Relaxed structures: Fm-3m SrO(100) on P-3m1 SrMg2N2(10-11)

4 cells of SrO(100) on 2 of SrMg2N2(10-11), with [011] along [1-210]; the film is strained by −1.1% and −3.0% in the plane and +1.3% along its normal. The learned potential PET-MAD placed the film on the substrate, for up to three pairs of terminations. DFT then relaxed up to 6 Å on each side of the interface, with the rest of the substrate held and the rest of the film rigid, and the same atoms of each slab alone.

The interface (28 Mg, 28 N, 28 O and 42 Sr atoms), relaxed in r2SCAN+rVV10:
126
Lattice="3.6027 0 0 0 14.1214 0 0 0 50.4" pbc="T T F"
Mg 3.599 2.776 7.307
Mg 1.798 9.836 7.307
N 1.799 3.717 7.814
Sr 0.003 5.916 7.769
N 3.6 10.777 7.814
Sr 1.804 12.977 7.769
N 3.601 0.815 8.218
N 1.8 7.876 8.218
Mg 1.798 1.743 8.898
Mg 3.599 8.803 8.898
Mg 1.8 4.224 9.893
Mg 3.602 11.285 9.893
N 3.602 5.171 10.584
N 1.801 12.232 10.584
Sr 0 0.129 10.774
Sr 1.801 7.19 10.774
N 1.801 2.227 10.953
N 0 9.288 10.953
Mg 3.602 3.183 11.591
Mg 1.8 10.244 11.591
Mg 0 5.589 12.725
Mg 1.801 12.649 12.725
N 1.801 6.551 13.41
N 0 13.612 13.41
Sr 1.801 1.546 13.557
Sr 0 8.607 13.557
N 0 3.601 13.704
N 1.801 10.662 13.704
Mg 1.801 4.564 14.389
Mg 0 11.625 14.389
Mg 1.801 6.967 15.524
Mg 0 14.028 15.524
N 1.801 0.87 16.209
N 0 7.93 16.209
Sr 0 2.925 16.356
Sr 1.801 9.985 16.356
N 1.801 4.98 16.503
N 0 12.041 16.503
Mg 0 5.943 17.188
Mg 1.801 13.004 17.188
Mg 1.801 1.285 18.323
Mg 0 8.346 18.323
N 0 2.248 19.008
N 1.801 9.309 19.008
Sr 1.801 4.303 19.155
Sr 0 11.364 19.155
N 0 6.359 19.302
N 1.801 13.419 19.302
Mg 0 0.261 19.987
Mg 1.801 7.322 19.987
Mg 0.097 2.666 21.119
Mg 1.706 9.726 21.119
N 1.898 3.627 21.78
N 3.508 10.688 21.78
Sr 0.054 5.7 21.943
Sr 1.749 12.76 21.943
N 0.109 0.675 22.114
N 1.694 7.736 22.115
Mg 1.946 1.633 22.795
Mg 3.459 8.694 22.795
Mg 2.028 4.071 23.852
Mg 3.378 11.132 23.853
N 0.16 4.974 24.58
N 1.643 12.034 24.579
Sr 0.286 0.016 24.853
N 2.117 2.078 24.899
Sr 1.52 7.075 24.854
N 3.29 9.139 24.9
Mg 0.363 3.061 25.483
Mg 1.442 10.121 25.482
Sr 2.736 5.126 27.36
Sr 2.684 12.183 27.358
O 0.68 3.281 27.519
O 1.062 6.884 27.494
O 1.128 10.343 27.519
O 0.747 13.944 27.494
Sr 2.439 1.557 27.588
Sr 2.973 8.618 27.588
O 2.655 1.574 30.118
Sr 0.858 3.353 30.083
O 2.712 5.106 30.051
Sr 0.957 6.852 30.088
O 2.76 8.634 30.118
Sr 0.955 10.414 30.084
O 2.703 12.166 30.051
Sr 0.856 13.912 30.087
Sr 2.708 1.573 32.682
O 0.907 3.338 32.682
Sr 2.708 5.103 32.682
O 0.907 6.869 32.682
Sr 2.708 8.634 32.682
O 0.907 10.399 32.682
Sr 2.708 12.164 32.682
O 0.907 13.929 32.682
O 2.708 1.573 35.289
Sr 0.907 3.338 35.289
O 2.708 5.103 35.289
Sr 0.907 6.869 35.289
O 2.708 8.634 35.289
Sr 0.907 10.399 35.289
O 2.708 12.164 35.289
Sr 0.907 13.929 35.289
Sr 2.708 1.573 37.897
O 0.907 3.338 37.897
Sr 2.708 5.103 37.897
O 0.907 6.869 37.897
Sr 2.708 8.634 37.897
O 0.907 10.399 37.897
Sr 2.708 12.164 37.897
O 0.907 13.929 37.897
O 2.708 1.575 40.499
Sr 0.907 3.34 40.505
O 2.708 5.105 40.499
Sr 0.907 6.87 40.505
O 2.708 8.636 40.499
Sr 0.907 10.4 40.505
O 2.708 12.166 40.499
Sr 0.907 13.931 40.505
O 0.906 3.335 43.008
O 0.906 6.865 43.008
O 0.906 10.396 43.008
O 0.906 13.926 43.008
Sr 2.708 1.573 43.091
Sr 2.708 5.103 43.091
Sr 2.708 8.633 43.091
Sr 2.708 12.164 43.091

The strained slab of Fm-3m SrO(100) alone (28 O and 28 Sr atoms), relaxed in r2SCAN+rVV10:
56
Lattice="3.6027 0 0 0 14.1214 0 0 0 28.8" pbc="T T F"
Sr 2.711 1.577 6.619
Sr 2.711 5.107 6.619
Sr 2.711 8.638 6.619
Sr 2.711 12.168 6.619
O 0.909 3.341 6.684
O 0.909 6.872 6.684
O 0.909 10.402 6.684
O 0.909 13.932 6.684
O 2.711 1.577 9.169
Sr 0.909 3.342 9.196
O 2.711 5.108 9.169
Sr 0.909 6.873 9.196
O 2.711 8.638 9.169
Sr 0.909 10.403 9.196
O 2.711 12.168 9.169
Sr 0.909 13.934 9.196
Sr 2.711 1.578 11.792
O 0.91 3.343 11.792
Sr 2.711 5.108 11.792
O 0.91 6.873 11.792
Sr 2.711 8.638 11.792
O 0.91 10.403 11.792
Sr 2.711 12.169 11.792
O 0.91 13.934 11.792
O 2.711 1.578 14.4
Sr 0.91 3.343 14.4
O 2.711 5.108 14.4
Sr 0.91 6.873 14.4
O 2.711 8.638 14.4
Sr 0.91 10.403 14.4
O 2.711 12.169 14.4
Sr 0.91 13.934 14.4
Sr 2.711 1.578 17.008
O 0.91 3.343 17.008
Sr 2.711 5.108 17.008
O 0.91 6.873 17.008
Sr 2.711 8.638 17.008
O 0.91 10.403 17.008
Sr 2.711 12.169 17.008
O 0.91 13.934 17.008
O 2.711 1.579 19.609
Sr 0.91 3.344 19.615
O 2.711 5.11 19.609
Sr 0.91 6.874 19.615
O 2.711 8.64 19.609
Sr 0.91 10.405 19.615
O 2.711 12.171 19.609
Sr 0.91 13.935 19.615
O 0.91 3.34 22.118
O 0.91 6.87 22.118
O 0.91 10.4 22.118
O 0.91 13.931 22.118
Sr 2.711 1.577 22.201
Sr 2.711 5.107 22.201
Sr 2.711 8.638 22.201
Sr 2.711 12.168 22.201
